Relaxed structures from a DFT study of Si on Ta's site in Ta2O5 (C2/c)

They can include metastable forms and reference structures, such as a clean host or a free molecule. Learned potentials proposed many of the starting structures, and made any amorphous part.

A periodic cell (O120SiTa47, atomic moments summing to 0.8 μB), relaxed in r2SCAN:
168
Lattice="-12.8228 0 -0.0563 -3.7247 7.3006 -10.7666 -3.7247 -7.3006 -10.7666" pbc="T T T"
O -17.907 -0.148 -20.857
O -7.574 0.598 -20.133
O -10.528 -0.36 -19.553
O -13.063 0.281 -18.995
O -15.958 -0.272 -18.725
O -18.504 0.378 -18.359
O -12.066 -2.084 -18.169
Ta -16.622 1.239 -17.659
Ta -10.232 -1.193 -17.595
O -8.456 -0.483 -17.516
O -14.864 1.956 -17.546
Ta -6.67 -1.161 -17.45
Ta -13.08 1.248 -17.423
O -17.67 -2.07 -16.911
O -17.66 2.77 -16.903
O -11.257 0.345 -16.845
O -7.342 -2.68 -16.31
O -13.773 -0.262 -16.317
O -7.348 2.145 -16.324
O -16.681 0.269 -16.089
O -10.231 -2.16 -16.023
O -10.236 2.693 -16.033
O -12.745 -2.775 -15.49
O -6.343 -0.334 -15.493
O -12.76 2.106 -15.478
Ta -17.323 -1.228 -14.956
Ta -17.341 3.631 -14.963
Ta -10.897 -3.666 -14.918
Ta -10.924 1.213 -14.892
O -15.554 2.935 -14.852
O -9.123 -4.367 -14.829
Ta -7.345 -3.653 -14.754
O -15.549 -1.935 -14.849
Ta -13.767 -1.233 -14.756
O -9.145 0.504 -14.808
Ta -7.364 1.204 -14.738
Ta -13.794 3.663 -14.718
O -5.503 -2.779 -14.151
O -11.932 -0.352 -14.156
O -5.526 2.083 -14.155
O -11.931 4.533 -14.156
O -14.443 -4.656 -13.581
O -8.018 -2.167 -13.616
O -14.432 0.259 -13.63
O -8.03 2.705 -13.613
O -14.44 5.155 -13.58
O -17.32 -5.142 -13.389
O -17.323 -0.268 -13.385
O -17.325 4.579 -13.378
O -10.917 -2.71 -13.339
O -10.924 2.183 -13.328
O -6.993 -4.524 -12.792
O -13.443 -2.127 -12.796
O -7.012 0.34 -12.788
O -13.432 2.788 -12.793
O -7.01 5.202 -12.786
Ta -11.538 -6.091 -12.26
Ta -5.172 -3.648 -12.205
Ta -11.581 -1.218 -12.211
Ta -5.182 1.234 -12.206
O -16.22 1.933 -12.167
Ta -11.601 3.695 -12.216
Ta -5.176 6.076 -12.217
O -9.777 -5.37 -12.145
O -16.191 -3.018 -12.093
O -9.81 -0.509 -12.123
Ta -14.448 1.232 -12.062
O -9.815 4.377 -12.123
Ta -7.987 -6.066 -12.026
Ta -14.391 -3.662 -12.031
Ta -8.03 -1.21 -12.042
Ta -8.038 3.666 -12.039
Ta -14.47 6.175 -12.02
O -12.614 -4.569 -11.474
O -6.174 -2.097 -11.467
O -12.594 0.336 -11.482
O -6.189 2.777 -11.463
O -12.616 5.248 -11.449
O -15.101 -0.28 -10.956
O -8.687 -2.711 -10.931
O -8.696 2.162 -10.924
O -15.107 4.66 -10.916
O -8.678 7.024 -10.929
O -15.055 -5.245 -10.757
O -11.576 -7.026 -10.665
O -11.608 -2.209 -10.66
O -11.595 2.712 -10.656
O -5.159 -4.618 -10.633
O -5.174 0.262 -10.64
O -5.165 5.137 -10.628
O -7.665 -5.219 -10.111
O -14.092 -2.807 -10.109
O -7.68 -0.351 -10.101
O -14.1 2.089 -10.13
O -7.678 4.521 -10.094
Ta -5.629 -6.166 -9.518
O -10.47 -4.391 -9.454
Ta -12.257 -3.727 -9.523
Ta -5.84 -1.242 -9.519
O -10.475 0.495 -9.451
Ta -12.25 1.196 -9.55
Ta -5.837 3.634 -9.511
Ta -12.228 6.091 -9.548
Ta -8.669 -3.72 -9.382
O -4.062 -1.947 -9.426
Ta -15.109 -1.246 -9.383
Ta -8.694 1.194 -9.354
O -4.058 2.928 -9.433
Ta -15.106 3.638 -9.382
O -10.468 5.4 -9.431
Ta -8.657 6.092 -9.348
Si -15.011 -6.115 -9.217
O -13.311 -5.27 -8.817
O -6.852 -2.791 -8.788
O -13.262 -0.356 -8.81
O -6.855 2.083 -8.779
O -13.276 4.551 -8.808
O -15.664 -4.7 -8.338
O -9.36 -2.189 -8.248
O -2.948 0.262 -8.22
O -9.363 2.699 -8.237
O -2.979 5.125 -8.208
O -5.821 -5.16 -7.965
O -12.26 -2.738 -7.969
O -5.841 -0.274 -7.951
O -12.262 2.175 -7.986
O -5.84 4.586 -7.936
O -14.764 -2.113 -7.462
O -8.342 -4.526 -7.415
O -8.348 0.338 -7.417
O -14.764 2.784 -7.449
Ta -6.481 -3.671 -6.857
Ta -12.912 -1.207 -6.872
Ta -12.92 3.679 -6.869
O -4.704 -2.974 -6.794
O -11.14 -0.514 -6.781
Ta -6.51 1.232 -6.834
O -11.142 4.377 -6.768
Ta -2.926 -3.708 -6.735
Ta -9.355 -1.23 -6.692
Ta -2.954 1.234 -6.653
O -4.732 1.936 -6.75
Ta -9.366 3.672 -6.671
O -7.514 -2.104 -6.098
O -13.937 0.339 -6.135
O -7.524 2.779 -6.089
O -10.04 -2.691 -5.535
O -3.629 -0.267 -5.538
O -10.033 2.179 -5.542
O -12.928 -2.167 -5.297
O -6.506 0.265 -5.265
O -12.93 2.707 -5.303
O -2.617 -2.795 -4.731
O -9.012 -0.346 -4.73
O -2.61 2.088 -4.715
Ta -7.177 -1.254 -4.171
Ta -13.592 1.19 -4.189
O -5.402 -1.952 -4.07
O -11.813 0.488 -4.105
Ta -3.622 -1.25 -3.982
Ta -10.035 1.179 -3.991
O -1.781 -0.359 -3.396
O -8.192 2.088 -3.402
O -4.262 0.249 -2.827
O -7.165 -0.283 -2.587
O -9.676 0.342 -2.053
O -12.517 -0.47 -1.431
O -2.417 0.341 -0.67

A periodic cell (O120SiTa47, charge +2, atomic moments summing to 0.9 μB), relaxed in r2SCAN:
168
Lattice="-12.8228 0 -0.0563 -3.7247 7.3006 -10.7666 -3.7247 -7.3006 -10.7666" pbc="T T T"
O -17.893 -0.451 -20.877
O -7.846 0.237 -20.165
Si -19.086 0.002 -19.838
O -10.603 -0.327 -19.529
O -13.11 0.287 -19.008
O -16.043 -0.294 -18.738
O -18.614 0.417 -18.292
O -12.074 -2.076 -18.166
Ta -16.649 1.258 -17.706
Ta -10.241 -1.187 -17.582
O -14.868 1.916 -17.456
O -8.458 -0.509 -17.437
Ta -13.083 1.252 -17.442
Ta -6.725 -1.277 -17.224
O -17.674 -2.091 -16.879
O -11.242 0.364 -16.852
O -17.693 2.801 -16.872
O -7.334 2.152 -16.353
O -7.385 -2.804 -16.341
O -13.734 -0.267 -16.337
O -16.711 0.269 -16.085
O -10.234 -2.16 -16.015
O -10.195 2.715 -16.03
O -12.734 -2.774 -15.477
O -6.364 -0.338 -15.5
O -12.706 2.099 -15.493
Ta -10.893 -3.652 -14.895
Ta -17.252 -1.211 -14.945
Ta -10.885 1.215 -14.909
Ta -17.187 3.604 -14.905
O -9.113 -4.365 -14.777
O -15.506 -1.937 -14.833
Ta -13.726 -1.211 -14.766
O -9.104 0.517 -14.812
O -15.466 2.891 -14.804
Ta -13.685 3.654 -14.751
Ta -7.333 -3.702 -14.653
Ta -7.352 1.257 -14.714
O -11.906 -0.325 -14.175
O -5.487 2.112 -14.165
O -11.902 4.535 -14.161
O -5.498 -2.762 -14.146
O -14.429 5.143 -13.665
O -14.421 -4.63 -13.554
O -7.999 -2.137 -13.634
O -14.416 0.282 -13.643
O -8 2.746 -13.627
O -17.307 -5.119 -13.374
O -17.302 -0.251 -13.373
O -17.306 4.606 -13.374
O -10.901 -2.675 -13.333
O -10.885 2.179 -13.334
O -6.998 -4.5 -12.764
O -13.407 -2.066 -12.799
O -6.983 0.369 -12.81
O -13.389 2.79 -12.796
O -7.015 5.255 -12.78
Ta -11.582 -6.058 -12.221
Ta -5.122 -3.622 -12.189
Ta -11.523 -1.156 -12.216
Ta -5.148 1.249 -12.199
O -16.199 1.957 -12.162
Ta -11.56 3.667 -12.206
Ta -5.163 6.113 -12.2
O -9.814 -5.327 -12.075
O -16.17 -2.945 -12.117
O -9.753 -0.46 -12.129
Ta -14.423 1.244 -12.077
O -9.784 4.385 -12.12
Ta -14.435 6.106 -12.098
Ta -14.361 -3.561 -12.045
Ta -7.983 -1.187 -12.048
Ta -8.009 3.693 -12.023
Ta -8.042 -6.006 -11.927
O -6.148 -2.078 -11.461
O -12.578 0.381 -11.475
O -6.169 2.794 -11.459
O -12.585 5.224 -11.479
O -12.604 -4.515 -11.448
O -15.091 -5.335 -10.959
O -15.106 4.572 -11
O -8.65 -2.689 -10.941
O -15.071 -0.259 -10.948
O -8.678 2.177 -10.929
O -8.706 7.044 -10.919
O -11.547 -2.112 -10.667
O -11.62 -7.018 -10.635
O -5.112 -4.635 -10.636
O -5.144 0.294 -10.625
O -11.569 2.72 -10.627
O -5.166 5.133 -10.643
O -7.643 -5.197 -10.082
O -14.089 -2.808 -10.11
O -7.651 -0.329 -10.1
O -14.102 2.125 -10.115
O -7.671 4.54 -10.098
O -15.208 -5.435 -9.639
Ta -12.206 6.057 -9.561
Ta -5.764 -6.132 -9.519
Ta -12.208 -3.651 -9.512
Ta -5.812 -1.208 -9.509
Ta -12.222 1.194 -9.538
Ta -5.813 3.649 -9.504
O -10.414 -4.33 -9.437
O -4.041 -1.935 -9.431
Ta -15.098 -1.226 -9.377
O -10.454 0.508 -9.425
Ta -8.667 1.216 -9.355
Ta -15.038 3.666 -9.407
O -10.457 5.358 -9.425
Ta -8.659 -3.617 -9.345
O -4.02 3.024 -9.342
Ta -8.671 6.082 -9.335
O -6.813 -2.766 -8.773
O -13.257 -0.338 -8.784
O -6.837 2.103 -8.771
O -13.254 4.516 -8.8
O -13.031 -5.103 -8.66
O -15.66 5.579 -8.433
O -9.324 -2.126 -8.238
O -2.93 0.27 -8.199
O -9.349 2.707 -8.231
O -5.764 -5.146 -7.959
O -12.179 -2.606 -7.974
O -12.278 2.163 -7.962
O -5.818 -0.255 -7.935
O -5.833 4.63 -7.944
O -14.765 -2.157 -7.474
O -8.296 -4.512 -7.412
O -8.324 0.361 -7.402
O -14.803 2.868 -7.434
Ta -12.855 -1.171 -6.859
Ta -12.9 3.674 -6.855
Ta -6.478 -3.646 -6.844
O -4.648 -2.988 -6.812
Ta -6.491 1.253 -6.82
O -11.133 4.383 -6.759
Ta -9.319 -1.181 -6.653
O -11.107 -0.464 -6.705
O -4.716 1.948 -6.727
Ta -9.355 3.669 -6.661
Ta -2.935 1.262 -6.643
Ta -2.887 -3.463 -6.318
O -7.482 -2.083 -6.087
O -13.929 0.359 -6.122
O -7.515 2.789 -6.075
O -10 -2.705 -5.565
O -3.615 -0.245 -5.516
O -10.033 2.186 -5.528
O -12.949 -2.183 -5.295
O -12.911 2.71 -5.284
O -6.491 0.29 -5.243
O -8.997 -0.333 -4.71
O -2.598 2.092 -4.685
O -2.654 -2.724 -4.641
Ta -13.568 1.21 -4.174
Ta -7.165 -1.205 -4.135
O -11.802 0.491 -4.068
O -5.39 -1.914 -4.038
Ta -10.034 1.213 -3.966
Ta -3.69 -1.052 -3.858
O -1.791 -0.322 -3.365
O -8.189 2.103 -3.373
O -4.345 0.385 -2.821
O -7.159 -0.252 -2.551
O -9.67 0.334 -2.036
O -12.482 -0.495 -1.414
O -2.466 0.351 -0.687

A periodic cell (O50SiTa19, charge +3, net moment 2 μB), relaxed in HSE06:
70
Lattice="6.4114 -7.3006 0.0282 -7.7548 -2.4335 5.341 -5.068 -7.3006 -5.3974" pbc="T T T"
Ta -0.667 -13.434 -4.15
Ta -3.486 -10.936 -4.068
O -5.387 -6.995 -4.011
Si -3.952 -7.624 -3.562
O -1.784 -10.06 -3.414
O -1.803 -14.889 -3.326
O -4.264 -9.155 -2.992
O -0.756 -12.406 -2.626
O -7.193 -9.945 -2.571
O -0.854 -7.587 -2.574
O -3.281 -11.659 -2.063
O -3.443 -7 -2.117
O 3.117 -9.493 -2.043
Ta -1.324 -10.903 -1.464
Ta -7.876 -8.461 -1.462
Ta -1.452 -6.059 -1.548
O 0.468 -10.283 -1.408
Ta -4.18 -13.075 -1.267
O -6.045 -12.704 -1.29
O -6.091 -7.856 -1.279
O 0.319 -5.43 -1.279
Ta 2.116 -6.055 -1.24
Ta -4.356 -8.616 -1.004
Ta 2.212 -10.789 -0.848
O -2.573 -14.225 -0.679
O -8.88 -11.804 -0.716
O -2.462 -9.41 -0.686
O 3.946 -6.969 -0.652
O -2.487 -4.504 -0.652
O -5.009 -10.166 -0.2
O -4.936 -5.145 -0.194
O 1.426 -2.719 -0.223
O 1.463 -7.537 -0.086
O -5.192 -14.866 0.049
O -1.425 -11.893 0.033
O -7.856 -14.374 0.069
O -7.966 -9.429 0.116
O -1.552 -7.028 0.092
O -1.487 -2.2 0.095
O -4.016 -7.671 0.646
O -3.949 -12.51 0.66
O -10.525 -10.159 0.673
O 2.478 -5.19 0.671
O -3.996 -2.706 0.763
O -5.376 -14.589 1.194
Ta -8.465 -10.957 1.176
Ta -2.051 -8.494 1.216
Ta -8.51 -6.092 1.245
O -6.74 -11.673 1.34
O -6.716 -6.756 1.305
Ta -1.969 -3.669 1.314
O -0.313 -9.196 1.364
Ta -4.985 -6.039 1.441
Ta -4.962 -10.967 1.539
O -0.23 -4.298 1.473
Ta 1.386 -8.323 1.561
O -3.175 -10.041 2.013
O -3.085 -5.169 2.01
O -9.385 -7.496 2.117
O -5.68 -9.478 2.538
O -5.626 -4.542 2.486
O 0.724 -6.937 2.665
O -8.469 -5 2.726
O -2.12 -7.537 2.794
O -4.632 -6.946 3.321
O -4.649 -2.04 3.373
Ta -2.716 -10.908 3.918
Ta -2.759 -6.074 3.906
O -0.985 -10.194 4.061
Ta -5.614 -3.599 4.063

A periodic cell (O50SiTa19, charge +2, net moment 1 μB), relaxed in HSE06:
70
Lattice="6.4114 -7.3006 0.0282 -7.7548 -2.4335 5.341 -5.068 -7.3006 -5.3974" pbc="T T T"
Ta -0.712 -13.434 -4.139
Ta -3.503 -10.896 -4.024
O -5.498 -7.052 -4.005
Si -3.902 -7.278 -3.654
O -1.783 -10.068 -3.396
O -1.84 -14.892 -3.32
O -4.193 -9.001 -3.016
O -0.776 -12.423 -2.596
O -7.193 -9.932 -2.576
O -0.865 -7.58 -2.564
O -3.424 -6.878 -2.105
O -3.31 -11.712 -2.008
O 3.102 -9.466 -2.039
Ta -1.371 -10.927 -1.454
Ta -1.468 -6.04 -1.515
O 0.436 -10.294 -1.418
Ta -7.879 -8.446 -1.449
O -6.081 -12.688 -1.286
O -6.096 -7.842 -1.278
O 0.315 -5.415 -1.251
Ta -4.263 -13.177 -1.192
Ta 2.097 -6.046 -1.227
Ta -4.343 -8.595 -1.11
Ta 2.186 -10.773 -0.88
O -2.508 -14.211 -0.662
O -8.881 -11.822 -0.716
O -2.465 -9.392 -0.703
O -2.494 -4.493 -0.658
O 3.924 -6.954 -0.646
O -4.969 -15.04 -0.158
O -4.99 -10.114 -0.202
O -4.943 -5.137 -0.203
O 1.424 -2.731 -0.21
O 1.452 -7.531 -0.073
O -7.84 -14.376 0.093
O -1.427 -11.854 0.086
O -7.947 -9.439 0.112
O -1.53 -7.022 0.104
O -1.517 -2.189 0.094
O -3.995 -7.641 0.609
O -3.976 -12.528 0.699
O -10.467 -10.191 0.652
O 2.45 -5.158 0.687
O -4.022 -2.708 0.743
O -5.079 -15.168 1.126
Ta -8.493 -10.941 1.193
Ta -2.08 -8.494 1.217
O -6.75 -11.654 1.335
O -6.7 -6.738 1.313
Ta -8.495 -6.082 1.252
Ta -1.992 -3.657 1.319
O -0.339 -9.198 1.364
Ta -4.959 -6.049 1.418
Ta -4.983 -10.954 1.51
O -0.247 -4.254 1.496
Ta 1.363 -8.332 1.571
O -3.186 -10.033 2.009
O -3.09 -5.167 2.003
O -9.293 -7.505 2.131
O -5.611 -4.551 2.493
O -5.687 -9.472 2.55
O 0.698 -6.951 2.667
O -8.485 -4.995 2.745
O -2.14 -7.534 2.788
O -4.633 -6.948 3.328
O -4.641 -2.056 3.361
Ta -2.74 -10.902 3.922
Ta -2.788 -6.087 3.935
O -0.996 -10.217 4.068
Ta -5.624 -3.607 4.066

A periodic cell (O50SiTa19, charge +1), relaxed in HSE06:
70
Lattice="6.4114 -7.3006 0.0282 -7.7548 -2.4335 5.341 -5.068 -7.3006 -5.3974" pbc="T T T"
Ta -0.672 -13.427 -4.1
Ta -3.6 -10.95 -3.98
O -5.341 -6.636 -3.861
Si -3.758 -5.97 -3.612
O -1.753 -14.954 -3.353
O -1.768 -10.068 -3.363
O 2.128 -11.89 -2.797
O -4.299 -9.5 -2.802
O -0.834 -7.569 -2.663
O -0.84 -12.407 -2.566
O -7.175 -10.032 -2.586
O -3.368 -6.902 -2.19
O -3.336 -11.855 -2.037
O 3.158 -9.393 -1.973
Ta -7.849 -8.565 -1.467
Ta -1.419 -6.063 -1.533
Ta -1.414 -10.952 -1.417
O 0.342 -5.396 -1.393
Ta -4.198 -13.368 -1.272
O -6.037 -12.841 -1.272
O 0.343 -10.253 -1.313
Ta -4.287 -8.49 -1.3
O -6.091 -7.865 -1.325
Ta 2.138 -10.93 -1.23
Ta 2.138 -6.065 -1.237
O -2.489 -14.322 -0.672
O -8.871 -11.801 -0.66
O -2.479 -9.393 -0.713
O -2.452 -4.537 -0.687
O 3.98 -6.956 -0.634
O -4.957 -10.013 -0.158
O 1.467 -7.544 -0.117
O -4.955 -5.121 -0.137
O -1.503 -7.057 0.028
O 1.497 -2.479 -0.011
O -4.941 -15.221 0.078
O -7.899 -14.34 0.092
O -1.514 -11.941 0.113
O -7.942 -9.55 0.102
O -1.421 -2.159 0.146
O -10.784 -9.28 0.381
O -3.968 -7.632 0.635
O -3.975 -12.575 0.665
O 2.423 -5.162 0.659
O -3.929 -2.769 0.651
Ta -8.327 -11.109 1.221
Ta -2.08 -8.506 1.204
Ta -2.099 -3.691 1.236
O -0.314 -9.194 1.309
O -6.759 -6.793 1.306
Ta -8.563 -6.153 1.253
O -0.311 -4.341 1.302
O -6.637 -11.749 1.397
Ta -4.849 -10.922 1.407
Ta 1.477 -8.522 1.427
Ta -4.979 -6.12 1.394
O -3.109 -10.08 1.958
O -9.651 -7.622 2.011
O -3.135 -5.197 2.015
O -5.666 -4.611 2.539
O -5.604 -9.491 2.552
O 0.788 -7.098 2.619
O -2.14 -7.548 2.766
O -8.545 -5.15 2.779
O -4.627 -6.953 3.339
O -4.601 -2.124 3.303
O -1.041 -10.236 3.913
Ta -2.788 -6.089 3.927
Ta -2.8 -10.959 3.953
Ta -5.688 -3.588 4.018

A periodic cell (O50SiTa19, charge -1), relaxed in HSE06:
70
Lattice="6.4114 -7.3006 0.0282 -7.7548 -2.4335 5.341 -5.068 -7.3006 -5.3974" pbc="T T T"
Ta -0.559 -13.452 -4.131
O -5.187 -6.656 -4.036
Ta -3.625 -11.035 -3.927
Si -3.526 -6.052 -3.868
O -1.728 -14.949 -3.396
O -1.809 -10.063 -3.365
O 2.227 -11.988 -2.842
O -4.306 -9.51 -2.801
O -0.761 -12.45 -2.6
O -7.187 -10.012 -2.607
O -0.77 -7.556 -2.555
O -3.301 -6.916 -2.189
O -3.288 -11.879 -2.019
O 3.11 -9.404 -2.011
Ta -1.484 -11.001 -1.463
Ta -7.839 -8.511 -1.485
Ta -1.448 -6.053 -1.483
O 0.322 -10.331 -1.398
O -6.066 -7.819 -1.4
O 0.336 -5.387 -1.362
O -6.087 -12.718 -1.342
Ta 2.107 -10.993 -1.33
Ta -4.266 -8.455 -1.329
Ta 2.126 -6.054 -1.204
Ta -4.357 -13.537 -1.137
O -2.426 -14.27 -0.686
O -8.888 -11.811 -0.697
O -2.464 -9.391 -0.711
O -2.459 -4.526 -0.708
O 3.992 -6.961 -0.644
O -4.961 -9.944 -0.142
O 1.462 -7.55 -0.103
O -4.959 -5.127 -0.14
O -4.905 -14.908 0.016
O 1.459 -2.662 -0.048
O -7.87 -14.341 0.075
O -1.475 -11.922 0.125
O -7.867 -9.459 0.079
O -1.508 -7.032 0.059
O -1.463 -2.16 0.109
O -3.966 -7.604 0.645
O -3.962 -2.775 0.637
O -3.964 -12.486 0.674
O -10.417 -9.948 0.683
O 2.465 -5.205 0.679
Ta -8.602 -10.92 1.217
Ta -2.13 -8.528 1.228
Ta -8.554 -6.127 1.211
Ta -2.134 -3.658 1.222
O -6.793 -11.588 1.299
O -0.338 -9.172 1.314
O -6.763 -6.77 1.324
O -0.356 -4.353 1.312
Ta -5.011 -10.932 1.382
Ta 1.462 -8.529 1.449
Ta -4.99 -6.064 1.431
O -9.604 -7.687 1.915
O -3.128 -10.065 1.981
O -3.143 -5.189 2.001
O -5.598 -9.472 2.578
O 0.79 -7.094 2.624
O -5.638 -4.603 2.607
O -2.14 -7.533 2.77
O -8.561 -5.167 2.775
O -4.627 -6.958 3.348
O -4.612 -2.11 3.344
Ta -2.821 -10.961 3.9
Ta -2.802 -6.048 3.933
O -1.047 -10.259 3.993
Ta -5.687 -3.595 4.169

A periodic cell (O50SiTa19, net moment 1 μB), relaxed in HSE06:
70
Lattice="6.4114 -7.3006 0.0282 -7.7548 -2.4335 5.341 -5.068 -7.3006 -5.3974" pbc="T T T"
Ta -0.579 -13.442 -4.136
O -5.202 -6.626 -4.01
Ta -3.621 -11.037 -3.921
Si -3.605 -5.921 -3.79
O -1.729 -14.957 -3.369
O -1.79 -10.06 -3.372
O 2.181 -11.916 -2.817
O -4.308 -9.495 -2.819
O -0.77 -12.441 -2.604
O -7.194 -10.027 -2.594
O -0.776 -7.563 -2.586
O -3.332 -6.892 -2.196
O -3.291 -11.862 -2.032
O 3.134 -9.39 -1.989
Ta -1.486 -11.005 -1.458
Ta -7.846 -8.52 -1.488
Ta -1.444 -6.055 -1.5
O 0.314 -10.3 -1.377
O -6.077 -7.849 -1.364
O 0.335 -5.39 -1.378
O -6.09 -12.728 -1.348
Ta 2.1 -10.938 -1.28
Ta -4.256 -8.462 -1.342
Ta 2.126 -6.057 -1.217
Ta -4.357 -13.53 -1.131
O -2.433 -14.283 -0.685
O -8.884 -11.817 -0.696
O -2.474 -9.393 -0.72
O -2.456 -4.53 -0.703
O 3.994 -6.963 -0.639
O -4.961 -9.961 -0.154
O -4.957 -5.132 -0.154
O 1.464 -7.55 -0.102
O -4.92 -14.887 0.046
O -1.503 -7.047 0.043
O 1.485 -2.589 -0.013
O -7.878 -14.342 0.07
O -1.467 -11.93 0.125
O -7.985 -9.492 0.093
O -1.444 -2.162 0.131
O -3.959 -7.629 0.628
O -3.952 -2.773 0.648
O -3.939 -12.487 0.663
O -10.49 -9.855 0.713
O 2.451 -5.193 0.664
Ta -8.452 -11.02 1.236
Ta -2.094 -8.53 1.212
Ta -8.539 -6.132 1.213
Ta -2.129 -3.671 1.228
O -6.712 -11.658 1.333
O -0.321 -9.191 1.314
O -6.758 -6.803 1.302
O -0.344 -4.356 1.305
Ta -4.919 -10.909 1.386
Ta -4.973 -6.122 1.379
Ta 1.469 -8.514 1.453
O -9.638 -7.674 1.927
O -3.112 -10.073 1.972
O -3.157 -5.2 1.991
O -5.676 -4.638 2.536
O -5.597 -9.474 2.565
O 0.79 -7.102 2.635
O -2.137 -7.541 2.755
O -8.554 -5.173 2.776
O -4.632 -6.961 3.334
O -4.629 -2.137 3.35
Ta -2.803 -10.967 3.926
Ta -2.805 -6.062 3.913
O -1.03 -10.268 3.975
Ta -5.678 -3.665 4.056

A periodic cell (O50SiTa19, charge +3, net moment 2 μB), relaxed in DD-RSH-CAM:
70
Lattice="6.4114 -7.3006 0.0282 -7.7548 -2.4335 5.341 -5.068 -7.3006 -5.3974" pbc="T T T"
Ta -0.662 -13.431 -4.155
Ta -3.478 -10.935 -4.066
O -5.39 -6.995 -3.999
Si -3.962 -7.632 -3.547
O -1.791 -10.046 -3.407
O -1.8 -14.875 -3.315
O -4.253 -9.153 -2.963
O -0.769 -12.393 -2.644
O -7.209 -9.929 -2.583
O -0.876 -7.571 -2.588
O -3.283 -11.651 -2.066
O -3.447 -7.004 -2.119
O 3.114 -9.5 -2.043
Ta -1.33 -10.9 -1.475
Ta -7.887 -8.455 -1.466
Ta -1.465 -6.061 -1.542
O 0.461 -10.308 -1.403
Ta -4.184 -13.062 -1.27
O -6.049 -12.711 -1.303
O -6.098 -7.892 -1.261
O 0.314 -5.47 -1.267
Ta 2.111 -6.057 -1.226
Ta -4.355 -8.62 -0.993
Ta 2.209 -10.784 -0.836
O -2.576 -14.219 -0.67
O -8.884 -11.813 -0.705
O -2.463 -9.408 -0.674
O 3.951 -6.968 -0.634
O -2.497 -4.507 -0.637
O -4.987 -10.156 -0.168
O -4.927 -5.126 -0.156
O 1.436 -2.72 -0.214
O -5.212 -14.894 -0.144
O 1.485 -7.529 -0.066
O -1.454 -11.89 0.015
O -7.836 -14.386 0.065
O -8.004 -9.431 0.099
O -1.569 -7.033 0.083
O -1.503 -2.204 0.085
O -4.017 -7.658 0.645
O -3.975 -12.522 0.657
O -10.543 -10.173 0.685
O 2.48 -5.177 0.665
O -3.999 -2.692 0.759
O -5.161 -14.867 1.028
Ta -8.479 -10.94 1.176
Ta -2.058 -8.489 1.222
Ta -8.513 -6.076 1.242
O -6.751 -11.629 1.347
O -6.716 -6.71 1.311
Ta -1.972 -3.658 1.318
O -0.315 -9.153 1.372
Ta -4.978 -6.038 1.459
O -0.228 -4.253 1.479
Ta -4.969 -10.973 1.558
Ta 1.39 -8.31 1.573
O -3.179 -10.029 2.024
O -3.085 -5.155 2.026
O -9.356 -7.469 2.142
O -5.614 -4.544 2.509
O -5.663 -9.488 2.565
O 0.749 -6.917 2.663
O -8.485 -4.975 2.709
O -2.138 -7.52 2.78
O -4.631 -6.948 3.328
O -4.656 -2.04 3.368
Ta -2.721 -10.909 3.919
Ta -2.76 -6.075 3.913
O -0.986 -10.227 4.074
Ta -5.611 -3.604 4.071

A periodic cell (O50SiTa19, charge +2, net moment 1 μB), relaxed in DD-RSH-CAM:
70
Lattice="6.4114 -7.3006 0.0282 -7.7548 -2.4335 5.341 -5.068 -7.3006 -5.3974" pbc="T T T"
Ta -0.706 -13.439 -4.142
Ta -3.497 -10.896 -4.023
O -5.493 -7.047 -3.992
Si -3.906 -7.286 -3.657
O -1.788 -10.061 -3.39
O -1.837 -14.883 -3.308
O -4.189 -8.995 -3.009
O -0.788 -12.414 -2.616
O -7.211 -9.924 -2.592
O -0.885 -7.566 -2.586
O -3.427 -6.884 -2.122
O -3.313 -11.719 -2.014
O 3.1 -9.47 -2.044
Ta -1.373 -10.93 -1.465
Ta -7.889 -8.452 -1.455
Ta -1.471 -6.04 -1.528
O 0.435 -10.321 -1.414
O -6.075 -12.726 -1.276
O -6.105 -7.879 -1.273
O 0.315 -5.45 -1.253
Ta -4.253 -13.18 -1.187
Ta 2.101 -6.05 -1.213
Ta -4.343 -8.595 -1.114
Ta 2.189 -10.77 -0.876
O -2.508 -14.215 -0.652
O -8.879 -11.835 -0.705
O -2.468 -9.4 -0.699
O -2.499 -4.496 -0.652
O 3.928 -6.961 -0.632
O -4.954 -15.061 -0.157
O -4.972 -10.102 -0.183
O -4.928 -5.117 -0.169
O 1.437 -2.733 -0.201
O 1.468 -7.52 -0.05
O -7.847 -14.395 0.078
O -1.441 -11.859 0.063
O -7.977 -9.449 0.095
O -1.549 -7.027 0.082
O -1.53 -2.196 0.079
O -3.999 -7.632 0.594
O -3.977 -12.522 0.692
O -10.484 -10.209 0.657
O 2.45 -5.15 0.681
O -4.023 -2.695 0.733
O -5.057 -15.199 1.112
Ta -8.498 -10.938 1.187
Ta -2.088 -8.484 1.205
Ta -8.493 -6.07 1.248
O -6.751 -11.613 1.338
O -6.697 -6.703 1.312
Ta -1.993 -3.648 1.316
O -0.344 -9.158 1.363
Ta -4.952 -6.047 1.431
Ta -4.977 -10.946 1.518
O -0.247 -4.22 1.498
Ta 1.366 -8.329 1.58
O -3.187 -10.022 2.018
O -3.085 -5.156 2.016
O -9.276 -7.478 2.147
O -5.597 -4.561 2.514
O -5.667 -9.48 2.575
O 0.718 -6.957 2.682
O -8.497 -4.975 2.726
O -2.156 -7.52 2.766
O -4.631 -6.955 3.327
O -4.645 -2.065 3.355
Ta -2.741 -10.904 3.918
Ta -2.787 -6.096 3.933
O -0.994 -10.248 4.072
Ta -5.619 -3.616 4.074
